Relaxed surfaces of Zr2Ti2N3 (C2/m)

Miller indices refer to the conventional cell with roughly a = 10.7 Å, b = 3.2 Å, c = 5.3 Å, beta = 105.6°. A slab's termination, or an adsorbate's site, needn't be the most stable one. Unless it was free, the lattice is the bulk crystal's, which may come from another functional.

A (31-1) slab (15 N, 10 Ti and 10 Zr atoms), relaxed in r2SCAN:
35
Lattice="6.1774 0 0 2.4735 6.1136 0 0 0 24.4916" pbc="T T F"
Ti 5.884 0.23 7.628
N 1.256 1.558 7.636
N 4.421 1.623 7.612
N 7.196 4.654 7.618
Zr 2.763 3.17 7.749
Zr 5.421 6.096 7.761
Ti 5.955 3.012 7.928
Ti 4.328 1.64 9.784
N 2.786 3.074 9.926
N 3.076 0.002 9.957
Zr 1.241 1.393 9.988
N 5.86 3.054 9.976
Zr 7.393 4.75 9.981
Ti 4.317 4.482 10.13
Ti 2.699 3.115 12.043
Zr 3.294 0.059 12.244
N 1.475 1.468 12.246
Zr 5.834 2.878 12.247
N 4.241 4.507 12.241
N 7.36 4.543 12.251
Ti 2.724 5.935 12.449
Ti 7.285 4.568 14.361
Zr 1.709 1.543 14.503
N 6.051 2.934 14.534
Zr 4.208 4.3 14.511
N 5.741 5.996 14.515
N 2.637 5.976 14.566
Ti 4.799 1.296 14.708
Ti 5.646 6.038 16.564
Zr 6.18 2.954 16.73
Zr 2.661 5.879 16.743
N 4.706 1.313 16.88
N 1.694 1.378 16.855
Ti 3.244 2.706 16.863
N 4.405 4.396 16.873

A (201) slab (12 N, 8 Ti and 8 Zr atoms), relaxed in r2SCAN:
28
Lattice="3.1572 0 0 1.5786 8.5273 0 0 0 26.9146" pbc="T T F"
Ti 1.579 6.464 7.628
N 3.157 5.173 7.825
Zr 1.579 3.688 8.521
N 3.157 2.056 8.598
Zr 1.579 0.531 8.89
N 1.579 7.376 9.378
Ti 3.157 6.015 9.824
Ti 3.157 2.33 10.746
N 1.579 0.973 11.058
Zr 1.579 7.938 11.541
N 3.157 6.302 11.848
Zr 1.579 4.653 12.122
N 3.157 3.077 12.635
Ti 1.579 1.72 13.026
Ti 3.157 6.584 13.888
N 1.579 5.228 14.28
Zr 3.157 3.652 14.793
N 1.579 2.003 15.066
Zr 3.157 0.367 15.374
N 3.157 7.332 15.856
Ti 1.579 5.975 16.169
Ti 1.579 2.289 17.091
N 3.157 0.928 17.537
Zr 3.157 7.774 18.024
N 1.579 6.249 18.316
Zr 3.157 4.616 18.393
N 1.579 3.132 19.09
Ti 3.157 1.841 19.286

A (001) slab (9 N, 6 Ti and 6 Zr atoms), relaxed in r2SCAN:
21
Lattice="3.1572 0 0 1.5786 5.3541 0 0 0 28.7855" pbc="T T F"
Ti 1.579 1.741 7.605
N 3.157 3.008 7.939
Zr 1.579 4.534 8.529
N 1.579 0.741 9.279
Zr 3.157 2.168 10.139
N 1.579 3.752 10.593
Ti 3.157 5.071 11.083
Ti 1.579 3.243 12.6
N 3.157 4.547 13.095
Zr 3.157 0.757 13.604
N 1.579 2.221 14.393
Zr 3.157 3.685 15.182
N 1.579 5.249 15.69
Ti 1.579 1.199 16.185
Ti 1.579 4.725 17.703
N 1.579 0.691 18.192
Zr 3.157 2.275 18.647
N 1.579 3.701 19.506
Zr 3.157 5.263 20.257
N 3.157 1.435 20.846
Ti 1.579 2.701 21.181

A (101) slab (15 N, 10 Ti and 10 Zr atoms), relaxed in r2SCAN:
35
Lattice="3.1572 0 0 0 13.2126 0 0 0 23.5916" pbc="T T F"
N 1.579 11.583 7.541
N 1.579 1.671 7.611
N 1.579 4.921 7.596
Zr 0 0.081 7.669
Ti 0 6.222 7.694
Ti 0 10.278 7.714
Zr 0 3.262 7.919
N 0 6.608 9.647
Zr 1.579 8.282 9.589
Ti 1.579 5.2 9.741
N 0 9.959 9.658
N 0 0.048 9.795
Ti 1.579 1.449 9.791
Zr 1.579 11.605 9.906
Zr 0 3.358 11.699
Ti 0 9.724 11.739
N 1.579 1.711 11.796
N 1.579 5.001 11.796
N 1.579 8.29 11.796
Ti 0 0.278 11.852
Zr 0 6.644 11.893
Zr 1.579 11.609 13.686
Ti 1.579 8.552 13.801
N 0 9.954 13.797
N 0 0.042 13.934
N 0 3.394 13.944
Ti 1.579 4.802 13.851
Zr 1.579 1.719 14.003
Zr 0 6.74 15.672
Ti 0 3.78 15.897
Zr 0 9.92 15.923
Ti 0 12.936 15.877
N 1.579 5.081 15.996
N 1.579 8.331 15.981
N 1.579 11.631 16.051

A (203) slab (21 N, 14 Ti and 14 Zr atoms), relaxed in r2SCAN:
49
Lattice="3.1572 0 0 1.5786 18.2692 0 0 0 24.9907" pbc="T T F"
Ti 1.579 15.178 7.645
N 3.157 16.492 7.58
Zr 1.579 18.153 7.879
N 1.579 1.463 7.967
N 1.579 4.683 8.3
Zr 3.157 2.994 8.442
Ti 3.157 5.957 8.552
Ti 3.157 9.889 9.008
N 1.579 11.205 8.993
Zr 3.157 12.859 9.17
N 1.579 14.58 9.505
Zr 3.157 16.203 9.945
N 1.579 17.861 9.991
Ti 1.579 0.998 10.12
Ti 1.579 4.687 10.467
N 3.157 6.094 10.535
Zr 1.579 7.753 10.667
N 3.157 9.412 10.909
Zr 1.579 11.028 11.346
N 3.157 12.674 11.383
Ti 1.579 14.071 11.512
Ti 1.579 17.862 12.04
N 1.579 1.022 12.136
Zr 3.157 2.659 12.225
N 1.579 4.268 12.495
Zr 3.157 5.876 12.765
N 1.579 7.513 12.854
Ti 3.157 8.943 12.95
Ti 3.157 12.734 13.479
N 1.579 14.13 13.607
Zr 3.157 15.777 13.645
N 1.579 17.392 14.082
Zr 1.579 0.782 14.324
N 3.157 2.441 14.456
Ti 1.579 3.848 14.524
Ti 1.579 7.538 14.871
N 3.157 8.943 15
Zr 1.579 10.601 15.046
N 3.157 12.224 15.485
Zr 1.579 13.945 15.82
N 3.157 15.6 15.997
Ti 1.579 16.916 15.983
Ti 3.157 2.578 16.439
Zr 3.157 5.541 16.548
N 1.579 3.852 16.691
N 1.579 7.072 17.023
Zr 3.157 8.652 17.112
Ti 3.157 11.626 17.346
N 1.579 10.312 17.41

A (31-2) slab (18 N, 12 Ti and 12 Zr atoms), relaxed in r2SCAN:
42
Lattice="6.595 0 0 2.011 6.8593 0 0 0 25.5649" pbc="T T F"
Ti 2.771 1.867 7.582
N 4.814 6.786 7.586
Zr 4.601 4.603 7.841
N 4.69 2.233 7.968
Zr 6.821 6.803 8.407
N 6.638 4.568 8.497
Ti 6.596 2.572 8.567
N 1.904 2.307 9.384
Ti 1.898 4.404 9.403
Zr 1.769 0.061 9.604
N 3.919 4.635 9.906
Zr 4.064 2.368 10.23
N 3.911 0.08 10.401
Ti 5.899 4.834 10.481
Ti 7.786 6.819 11.327
N 7.779 4.712 11.362
Zr 1.028 2.445 11.507
N 1.153 0.179 11.834
Zr 3.298 4.767 12.106
Ti 3.145 0.396 12.335
N 3.145 2.491 12.313
Ti 5.011 2.35 13.23
N 5.011 0.256 13.252
Zr 6.869 4.839 13.458
N 7.003 2.567 13.731
Zr 0.533 0.301 14.058
Ti 2.381 2.786 14.238
N 2.388 4.894 14.203
Ti 4.268 4.771 15.084
N 4.246 2.666 15.164
Zr 4.092 0.378 15.335
N 6.248 4.971 15.659
Zr 6.387 2.685 15.961
N 6.252 0.439 16.181
Ti 1.674 5.201 16.161
Ti 1.561 0.174 16.998
N 3.529 5.037 17.068
Zr 3.346 2.803 17.158
N 3.466 0.513 17.597
Zr 5.566 5.003 17.724
Ti 5.385 0.879 17.983
N 5.353 2.819 17.979

A (51-2) slab (21 N, 14 Ti and 14 Zr atoms), relaxed in r2SCAN:
49
Lattice="6.595 0 0 -1.5612 8.101 0 0 0 25.9353" pbc="T T F"
Zr 0.283 7.276 7.65
N 2.269 6.538 7.755
N -0.385 5.295 8.089
Ti 4.152 5.891 8.23
Ti 1.602 4.78 8.264
N 3.459 3.981 8.498
Zr 5.499 3.265 8.817
Zr 2.631 1.986 9.188
N 4.681 1.267 9.323
Ti 2.368 7.465 9.627
Ti 6.508 0.441 9.728
N 0.352 7.967 9.697
N 4.213 6.609 10.136
Zr -0.236 5.853 10.391
Zr 3.27 4.609 10.767
N 5.4 3.825 10.934
Ti 4.665 1.902 11.362
N 2.671 2.462 11.357
Ti 0.686 3.029 11.368
N -0.055 1.106 11.746
Zr 2.052 0.338 11.938
Zr 4.05 7.205 12.322
N -0.433 6.44 12.572
Ti 5.411 4.524 12.913
N 3.426 5.072 12.968
Ti 1.44 5.621 13.022
N 0.689 3.705 13.363
Zr 2.801 2.94 13.614
Zr -0.234 1.706 13.997
N 1.872 0.938 14.189
Ti 3.748 0.142 14.574
Ti -0.43 7.116 14.567
N 4.18 7.683 14.578
N 1.451 6.319 15.002
Zr 3.582 5.535 15.169
Zr 0.492 4.292 15.545
N 2.638 3.535 15.8
Ti 1.905 1.603 16.207
N -0.096 2.177 16.239
Ti 4.483 2.68 16.308
N 3.731 0.777 16.613
Zr 5.781 0.058 16.747
Zr 1.352 6.88 17.119
N 3.392 6.164 17.437
Ti 2.699 4.253 17.705
Ti 5.249 5.365 17.671
N 0.641 4.849 17.846
N 4.582 3.607 18.181
Zr -0.027 2.869 18.285
